Relaxed surfaces of SrLaGa3O7 (Cmm2)

Miller indices refer to the conventional cell with roughly a = 11.4 Å, b = 11.4 Å, c = 5.3 Å. A slab's termination, or an adsorbate's site, needn't be the most stable one. Unless it was free, the lattice is the bulk crystal's, which may come from another functional.

A (221) slab (24 Ga, 8 La, 56 O and 8 Sr atoms), relaxed in r2SCAN with the first 40 atoms held:
96
Lattice="8.0491 0 0 -0.0161 13.3669 0 0 0 29.0292" pbc="T T F"
Ga 6.888 2.951 12.144
O 4.017 7.95 12.325
La 5.336 5.834 12.378
Sr 6.735 12.601 12.421
O 0.728 10.437 12.587
O 1.324 7.533 12.835
O 1.197 0.099 12.941
Ga 4.025 2.105 12.957
O 5.312 3.423 13.026
Ga -0.008 8.788 12.957
O 5.074 10.726 13.09
O 4.686 0.445 13.372
O 0 2.883 13.544
La 2.697 11.68 13.489
Sr 1.298 5.061 13.557
Ga 2.863 7.953 13.775
Ga 1.161 1.556 13.994
O 2.738 2.533 14.205
O 6.852 5.798 14.246
O 3.363 6.308 14.46
O 7.305 8.886 14.644
O 2.959 9.449 14.783
O 6.709 12.587 14.997
Ga 5.186 0.238 15.142
Ga 6.888 7.211 15.357
O 4.017 12.21 15.538
Sr 6.751 3.494 15.634
La 5.336 10.094 15.591
O 0.744 1.33 15.8
O 1.324 11.793 16.048
O 1.197 4.359 16.154
Ga 4.025 6.365 16.17
O 5.312 7.683 16.239
Ga -0.008 13.048 16.17
O 5.091 1.619 16.303
O 4.686 4.705 16.585
La 2.713 2.573 16.702
O 0 7.143 16.757
Sr 1.298 9.321 16.77
Ga 2.863 12.213 16.988
O 6.83 10.423 8.083
O 7.445 0.42 8.348
O 6.784 4.036 8.542
Ga 6.964 12.039 8.711
O 4.098 3.642 9.049
Ga 5.32 4.954 9.025
La 5.795 1.644 9.112
Sr 7.01 8.378 9.202
O 0.72 6.293 9.433
O 5.154 12.646 9.408
Ga 0.096 4.625 9.69
O 5.029 6.552 9.696
O 1.224 3.219 9.945
O 1.265 9.124 9.939
Ga 4.162 11.31 9.979
O 4.659 9.619 10.184
La 2.557 7.298 10.318
Sr 1.215 0.753 10.376
O 7.897 11.969 10.372
Ga 2.922 3.614 10.493
Ga 1.074 10.692 10.752
O 2.65 11.761 10.857
O 6.885 1.47 11.121
O 3.413 1.979 11.222
O 7.1 4.601 11.289
O 3.043 5.121 11.547
O 6.711 8.307 11.784
Ga 5.18 9.315 11.939
Ga 1.164 5.835 17.216
O 2.723 6.814 17.401
O 6.869 10.133 17.481
O 3.278 10.57 17.726
O 7.316 13.214 17.875
O 2.958 0.373 17.962
Ga 5.141 4.489 18.373
O 6.638 3.332 18.484
Ga 6.905 11.556 18.623
O 3.858 3.193 18.658
La 5.185 1.009 18.833
Sr 6.657 7.894 18.818
O 0.685 5.514 18.986
Ga 0.162 3.831 19.212
O 5.189 6.044 19.209
O 5.235 11.975 19.296
Ga 4.102 10.503 19.434
O 1.092 8.566 19.502
O 1.238 2.547 19.778
O 4.555 8.795 19.784
La 3.088 6.846 19.873
O 0.057 11.487 20.014
Sr 1.78 0.094 20.116
Ga 1.293 10.196 20.114
Ga 3.011 3.124 20.381
O 2.747 11.134 20.558
O 3.75 1.472 20.671
O 2.962 4.817 20.908

A (110) slab (24 Ga, 8 La, 56 O and 8 Sr atoms), relaxed in r2SCAN:
96
Lattice="8.0491 0 0 0 10.6717 0 0 0 31.7383" pbc="T T F"
O 5.859 1.774 8.261
Ga 5.072 3.359 8.467
O 1.206 2.562 8.832
O 5.234 6.901 8.928
O 6.632 4.186 9.048
Ga 7.477 2.48 9.069
O 3.545 3.977 9.063
Ga 6.571 7.966 9.212
O 3.422 9.45 9.203
O 7.031 9.643 9.182
Sr 1.225 5.318 9.43
Sr 1.31 10.649 9.423
La 5.174 0.131 10.303
Ga 2.653 2.879 10.433
O 7.646 6.965 10.388
Ga 3.075 8.261 10.528
O 7.307 1.553 10.656
O 2.999 1.144 10.782
La 5.283 5.525 10.757
O 2.931 6.455 10.79
O 1.291 3.833 11.337
O 1.557 9.108 11.368
O 3.957 3.682 11.681
O 4.29 9.028 11.739
Ga 0.204 7.979 11.853
Ga 8.031 2.651 11.965
O 6.656 3.707 12.554
O 6.916 8.89 12.702
O 5.063 0.995 12.868
Ga 5.061 2.799 12.888
O 5.079 6.366 12.995
Ga 5.267 8.172 13.04
O 0.821 6.798 13.123
O 0.766 1.525 13.177
La 2.685 5.264 13.239
La 2.791 10.623 13.173
O 4.529 3.688 14.445
O 4.614 9.063 14.527
Sr 6.767 10.61 14.545
Sr 6.679 5.185 14.639
O 1.176 4.201 14.738
Ga 1.155 7.743 14.699
O 1.287 9.536 14.709
Ga 1.188 2.403 14.767
O 2.743 1.481 15.195
O 2.71 6.84 15.217
O 8.022 6.945 15.824
O 0.027 1.609 15.914
Ga 4.035 2.616 15.861
Ga 4.014 7.952 15.877
O 5.34 1.504 16.521
O 5.306 6.817 16.543
Ga 6.894 2.407 17.039
O 6.763 4.2 17.029
Ga 6.861 7.739 16.971
O 6.874 9.537 17
Sr 1.37 10.521 17.099
O 3.435 3.727 17.212
Sr 1.282 5.274 17.193
O 3.52 9.024 17.293
La 5.364 10.6 18.5
O 7.228 1.462 18.615
La 5.258 5.287 18.565
O 7.283 6.861 18.561
O 2.97 1.03 18.744
Ga 2.782 2.836 18.698
O 2.986 6.331 18.87
Ga 2.988 8.135 18.85
O 1.133 3.554 19.036
O 1.393 9.043 19.184
Ga 0.019 7.987 19.773
Ga 7.846 2.643 19.885
O 3.76 3.692 20
O 4.093 9.018 20.057
O 6.492 3.772 20.37
O 6.758 9.169 20.401
O 5.119 1.119 20.949
La 2.766 0.189 20.982
O 5.05 6.479 20.956
O 0.742 6.889 21.082
Ga 4.974 2.925 21.21
Ga 5.396 8.214 21.305
O 0.403 1.629 21.351
La 2.875 5.467 21.435
Sr 6.739 5.314 22.315
Sr 6.824 10.654 22.308
Ga 1.478 2.63 22.526
O 4.628 4.114 22.535
O 1.018 4.307 22.556
Ga 0.572 7.816 22.669
O 4.504 9.312 22.676
O 1.417 9.522 22.691
O 2.815 1.565 22.81
O 6.843 7.898 22.906
Ga 2.977 8.695 23.271
O 2.191 7.11 23.477

A (221) slab (24 Ga, 8 La, 56 O and 8 Sr atoms), relaxed in r2SCAN with the first 40 atoms held:
96
Lattice="8.0491 0 0 -0.0161 13.3669 0 0 0 29.0292" pbc="T T F"
Ga 6.888 2.951 12.144
O 4.017 7.95 12.325
La 5.336 5.834 12.378
Sr 6.735 12.601 12.421
O 0.728 10.437 12.587
O 1.324 7.533 12.835
O 1.197 0.099 12.941
Ga 4.025 2.105 12.957
O 5.312 3.423 13.026
Ga -0.008 8.788 12.957
O 5.074 10.726 13.09
O 4.686 0.445 13.372
O 0 2.883 13.544
La 2.697 11.68 13.489
Sr 1.298 5.061 13.557
Ga 2.863 7.953 13.775
Ga 1.161 1.556 13.994
O 2.738 2.533 14.205
O 6.852 5.798 14.246
O 3.363 6.308 14.46
O 7.305 8.886 14.644
O 2.959 9.449 14.783
O 6.709 12.587 14.997
Ga 5.186 0.238 15.142
Ga 6.888 7.211 15.357
O 4.017 12.21 15.538
Sr 6.751 3.494 15.634
La 5.336 10.094 15.591
O 0.744 1.33 15.8
O 1.324 11.793 16.048
O 1.197 4.359 16.154
Ga 4.025 6.365 16.17
O 5.312 7.683 16.239
Ga -0.008 13.048 16.17
O 5.091 1.619 16.303
O 4.686 4.705 16.585
La 2.713 2.573 16.702
O 0 7.143 16.757
Sr 1.298 9.321 16.77
Ga 2.863 12.213 16.988
O 7.056 9.862 7.994
O 6.656 3.944 8.536
O 3.876 3.708 9.024
Ga 5.228 4.883 9.021
O 3.268 0.029 9.116
Ga 6.701 11.113 9.123
O 5.682 12.626 9.249
Sr 7.167 7.947 9.254
La 5.059 1.495 9.371
O 0.788 6.063 9.397
Ga -0.003 4.458 9.662
O 5.008 6.482 9.742
Ga 4.029 11.867 9.792
O 1.122 3.072 10.022
O 1.329 8.969 10.012
O 5.064 10.267 10.168
La 2.551 7.148 10.349
O 8.013 11.813 10.259
Sr 1.321 0.612 10.427
Ga 2.772 3.633 10.521
Ga 1.195 10.571 10.783
O 6.685 1.473 11.094
O 2.755 11.55 11.091
O 3.443 2.027 11.215
O 7.088 4.605 11.29
O 2.982 5.077 11.612
O 6.684 8.326 11.767
Ga 5.159 9.409 11.843
Ga 1.124 5.75 17.307
O 2.69 6.79 17.417
O 6.865 10.168 17.453
O 3.289 10.567 17.715
O 2.826 0.413 17.938
O 7.411 13.181 17.905
O 6.697 3.529 18.105
Ga 5.203 4.599 18.355
Ga 6.801 11.551 18.621
La 5.406 1.17 18.739
Sr 6.69 8.044 18.802
O 3.915 3.327 18.867
O 0.977 4.901 18.996
O 5.254 6.198 19.126
O 5.169 12.152 19.209
Ga 7.955 3.251 19.413
O 1.115 8.657 19.449
Ga 4.032 10.715 19.438
La 3.241 7.243 19.802
O 4.694 9.083 19.847
Sr 1.103 0.211 19.85
O 1.541 2.558 19.962
Ga 2.544 4.069 19.955
O 7.041 1.801 20.115
Ga 1.204 10.285 20.113
O 7.854 11.384 20.114
O 2.601 11.333 20.46
O 3.021 5.387 21.008

A (131) slab (24 Ga, 8 La, 56 O and 8 Sr atoms), relaxed in r2SCAN with the first 38 atoms held:
96
Lattice="9.6571 0 0 -3.7741 12.0027 0 0 0 27.5629" pbc="T T F"
La -1.552 9.031 11.636
O -2.21 11.345 11.688
Ga 0.592 2.998 11.82
Ga 6.695 5.572 11.841
Ga 4.398 7.631 12.145
Sr 4.813 11.676 12.13
Sr 4.042 3.653 12.22
O 4.343 0.689 12.29
O 6.614 3.778 12.294
Ga 1.909 9.476 12.255
La 0.648 6.183 12.612
Ga 2.528 0.492 12.679
O 1.995 2.233 12.69
O -1.887 6.711 12.742
O 0.464 8.632 13.05
O -0.221 3.924 13.223
O 2.825 10.564 13.368
Ga 7.759 3.28 13.637
O 7.717 1.452 13.778
O 2.517 5.225 13.785
O 4.389 7.745 13.985
O 2.681 0.167 14.511
O -1.794 9.278 14.522
O 5.642 11.254 14.532
La 5.171 0.328 14.618
O 4.513 2.641 14.67
Ga 3.54 6.298 14.803
Ga -0.014 8.871 14.824
Sr 1.878 2.972 15.112
Ga -2.311 10.93 15.128
Ga 8.631 0.772 15.237
Sr 6.99 6.952 15.203
O 7.291 3.988 15.273
O -0.095 7.078 15.276
La 3.596 9.483 15.594
Ga 5.476 3.791 15.662
O 4.943 5.532 15.673
O 1.061 10.01 15.725
O 8.163 1.21 8.287
O 2.373 10.506 8.298
O -0.385 5.202 8.496
O 1.837 2.914 8.6
O 2.617 5.81 8.678
Ga 3.623 11.606 8.802
La 4.775 5.837 8.968
O 4.362 7.97 8.962
Ga 3.467 2.397 9.104
Ga 1.267 4.676 9.076
Sr 1.932 8.372 9.146
Sr 0.85 0.632 9.174
O -2.348 8.165 9.423
O 3.492 0.658 9.48
Ga -1.256 6.52 9.463
O 5.245 10.807 9.5
O 4.832 3.399 9.627
La 7.348 2.698 9.738
Ga 5.618 9.025 9.665
O 7.071 5.333 10.026
O 6.579 0.492 10.419
O -0.034 7.27 10.581
Ga 1.053 11.946 10.593
O -0.447 1.864 10.913
O 0.847 10.15 10.891
O 1.349 4.45 10.959
O 4.877 5.945 11.585
O 2.685 7.938 11.605
O 5.591 8.911 11.57
O 3.354 11.995 16.148
O 2.755 7.239 16.227
O -0.093 1.894 16.284
Ga 1.08 6.593 16.631
O 5.503 8.598 16.816
O 1.096 4.776 16.905
O -2.171 11.009 16.997
O 5.743 3.28 17.419
O 2.517 2.19 17.454
La 8.183 3.623 17.573
O 7.395 5.96 17.91
Ga 6.552 9.638 17.867
Ga 6.655 0.286 17.979
Ga 4.247 2.455 18.115
O 0.525 7.522 18.13
Sr 0.304 10.221 18.05
O 4.855 0.697 18.199
Sr 4.741 6.227 18.183
Ga 1.868 3.81 18.311
La 0.522 0.894 18.39
Ga -1.213 7.27 18.436
O 2.734 10.462 18.428
O 7.911 1.426 18.567
O 3.566 4.067 18.937
O -1.745 8.917 18.865
O 5.515 10.682 19.011
O 0.363 3.144 19.07
Ga 4.076 9.556 19.231
O 4.175 7.912 19.689

A (111) slab (18 Ga, 6 La, 42 O and 6 Sr atoms), relaxed in r2SCAN with the first 31 atoms held:
72
Lattice="8.0491 0 0 -0.0161 9.6571 0 0 0 29.338" pbc="T T F"
Ga 1.145 4.354 12.099
O 8.033 5.756 12.116
O 6.709 1.818 12.267
O 2.721 5.206 12.623
O 4.017 1.283 12.652
Ga 5.17 2.73 12.744
Sr 1.282 7.805 12.853
O 1.324 0.72 12.995
Ga 8.041 1.863 13.527
O 0.728 3.541 13.727
O 6.836 8.271 13.748
Ga 2.863 0.803 14.021
O 3.347 8.681 14.12
O 5.074 3.646 14.298
Sr 6.735 5.637 14.29
La 2.697 4.413 14.991
O 1.181 6.28 15.069
O 7.305 1.393 15.151
Ga 6.872 9.235 15.266
O 2.959 1.878 15.469
O 4.67 6.462 15.59
Ga 4.008 8.165 15.751
O 5.295 9.385 16.255
La 5.336 2.218 16.446
Ga 1.145 7.303 16.547
O 8.033 8.704 16.563
O 6.709 4.766 16.715
O 4.017 4.231 17.099
O 2.721 8.154 17.071
Ga 5.17 5.678 17.191
Sr 1.298 1.096 17.3
O 6.85 9.336 7.751
O 3.855 8.263 8.152
Ga 5.307 9.147 8.59
Sr 1.177 5.008 8.69
O 1.129 7.378 8.86
Ga -0.013 8.782 9.037
O 7.042 4.877 9.469
Ga 2.858 7.567 9.492
O 0.727 0.666 9.673
O 3.185 5.761 9.75
O 4.993 0.693 9.933
Sr 6.874 2.425 9.917
O 6.792 7.992 10.289
La 2.653 1.329 10.578
O 1.304 3.328 10.625
Ga 6.817 6.141 10.711
O 4.669 3.485 11.146
O 2.973 8.509 11.097
Ga 3.996 5.185 11.266
O 5.33 6.312 11.864
La 5.234 8.819 11.947
O 1.298 3.671 17.525
Ga 8.027 4.839 17.99
O 6.887 1.528 18.236
O 0.748 6.505 18.203
Ga 2.84 3.756 18.505
O 3.177 1.958 18.726
Sr 6.673 8.704 18.668
O 5.236 6.544 18.799
La 2.841 7.597 19.315
O 7.188 4.285 19.572
O 1.089 9.168 19.642
Ga 6.942 2.421 19.805
O 3.137 4.999 19.836
O 4.5 9.167 19.806
Ga 4.037 1.225 20.225
O 5.215 2.654 20.523
La 5.232 4.941 20.568
Ga 1.288 0.83 20.867
O 7.894 1.78 21.189
O 2.849 1.128 21.62
